Relaxed structures: Zn0.375Cd0.625Se/Cd0.6875Mg0.3125S0.3125Se0.6875 on GaSb(001)

Each layer is strained to the substrate's lattice, and an alloy is one quasirandom cell.

Bulk Cd0.6875Mg0.3125S0.3125Se0.6875, strained in its (001) plane (11 Cd, 5 Mg, 5 S and 11 Se atoms), relaxed in r2SCAN+rVV10:
32
Lattice="8.6394 0 0 0 8.6394 0 0 0 11.527" pbc="T T T"
Cd 8.638 0.014 0.64
Mg 4.319 0.073 0.67
Cd 4.385 4.245 0.736
Mg 8.581 4.316 0.685
Se 2.206 0.072 2.113
Se 6.433 0.058 2.13
Se 2.105 4.26 2.084
S 6.552 4.253 2.097
Mg 6.459 2.246 3.524
Cd 6.465 6.405 3.501
Cd 2.184 6.475 3.526
Mg 2.18 2.185 3.576
Se 8.633 2.182 4.919
Se 4.324 2.255 4.997
Se 0 6.452 5.017
Se 4.326 6.405 5.076
Cd 0.006 0.031 6.445
Cd 4.324 0.029 6.46
Cd 0.054 4.279 6.534
Mg 4.222 4.309 6.57
Se 6.427 4.297 7.922
Se 2.151 0.008 7.991
Se 6.498 0.01 7.975
S 2.188 4.294 7.956
Cd 2.102 6.399 9.415
Cd 6.542 6.454 9.439
Cd 2.154 2.22 9.467
Cd 6.49 2.172 9.489
S 4.32 2.119 10.846
S 0.003 2.241 10.864
S 0.004 6.409 10.89
Se 4.318 6.503 10.879

A superlattice of the two layers (30 Cd, 9 Mg, 6 S, 42 Se and 9 Zn atoms), relaxed in r2SCAN:
96
Lattice="8.6394 0 0 0 8.6394 0 0 0 34.4085" pbc="T T T"
Cd 4.339 0.089 0.723
Zn 8.619 0.084 0.713
Cd 8.638 4.258 0.742
Cd 4.327 4.24 0.765
Se 2.04 0.135 2.099
Se 6.603 0.133 2.137
Se 2.159 4.191 2.271
Se 6.488 4.188 2.283
Cd 2.121 6.536 3.539
Zn 2.111 2.106 3.589
Zn 6.534 2.111 3.611
Cd 6.532 6.524 3.557
Se 4.321 2.027 4.828
Se 0.01 2.155 4.966
Se 4.323 6.586 4.991
Se 0.013 6.475 5.116
Zn 0.014 0.029 6.295
Zn 4.333 0.03 6.278
Zn 0.016 4.283 6.322
Cd 4.33 4.261 6.298
Se 2.172 0.008 7.551
Se 6.493 0.008 7.551
Se 2.053 4.317 7.693
Se 6.61 4.317 7.691
Cd 2.116 2.11 9.145
Cd 6.54 2.11 9.149
Cd 2.12 6.536 9.161
Cd 6.537 6.537 9.165
Se 4.325 2.146 10.584
Se 4.325 6.489 10.644
Se 0.011 2.026 10.736
Se 0.011 6.614 10.791
Cd 0.005 4.295 12.127
Cd 4.317 4.288 12.119
Zn 0.021 0.032 12.181
Cd 4.312 0.029 12.161
Se 2.053 0.096 13.592
Se 6.595 0.094 13.55
Se 6.475 4.212 13.639
Se 2.165 4.218 13.655
Zn 2.124 2.147 14.987
Zn 6.505 2.126 14.954
Cd 2.127 6.49 15.04
Cd 6.507 6.501 14.994
Se 4.33 2.07 16.224
Se 8.618 2.214 16.297
Se 4.334 6.518 16.495
Se 8.618 6.426 16.569
Mg 4.332 0.052 17.827
Cd 4.377 4.211 17.806
Cd 8.614 0.084 17.88
Mg 8.554 4.243 17.9
Se 2.122 4.219 19.231
Se 2.228 0.083 19.288
Se 6.398 0.08 19.342
S 6.505 4.22 19.267
Mg 6.445 2.249 20.735
Cd 6.449 6.39 20.657
Cd 2.182 6.453 20.659
Mg 2.184 2.173 20.762
Se 8.634 2.185 22.091
Se 4.313 2.253 22.189
Se 4.311 6.398 22.237
Se 8.637 6.455 22.161
Cd 4.313 0.017 23.632
Cd 8.635 0.026 23.613
Cd 0.062 4.293 23.694
Mg 4.236 4.31 23.732
S 2.2 4.303 25.109
Se 6.431 4.305 25.08
Se 2.142 0.017 25.167
Se 6.487 0.021 25.152
Cd 2.161 2.24 26.634
Cd 2.11 6.4 26.577
Cd 6.523 6.456 26.605
Cd 6.472 2.19 26.664
S 4.311 2.152 28.046
S 0.001 2.262 28.022
S 0.001 6.396 28.032
Se 4.311 6.491 28.062
Cd 0.009 0.009 29.283
Mg 4.313 0.075 29.344
Mg 8.572 4.326 29.372
Cd 4.365 4.263 29.509
Se 2.194 0.055 30.777
Se 6.448 0.055 30.759
Se 2.056 4.286 30.835
S 6.577 4.282 30.825
Mg 2.125 2.15 32.242
Mg 6.525 2.214 32.16
Cd 6.514 6.459 32.21
Cd 2.131 6.51 32.279
Se 4.345 2.186 33.515
Se 8.621 2.063 33.646
Se 4.342 6.467 33.738
Se 8.62 6.592 33.839
